Relaxed crystal structures

MnCo4Ga3 (Fmm2), relaxed in r2SCAN:
{"group": "Fmm2", "cell": {"a": 5.913, "b": 7.953, "c": 7.996}, "sites": [["Mn", "4a", 0, 0, 0], ["Co", "8b", 0.25, 0.25, 0.0066], ["Co", "8d", 0.2497, 0, 0.2537], ["Ga", "4a", 0, 0, 0.5039], ["Ga", "8c", 0, 0.2495, 0.7566]]}
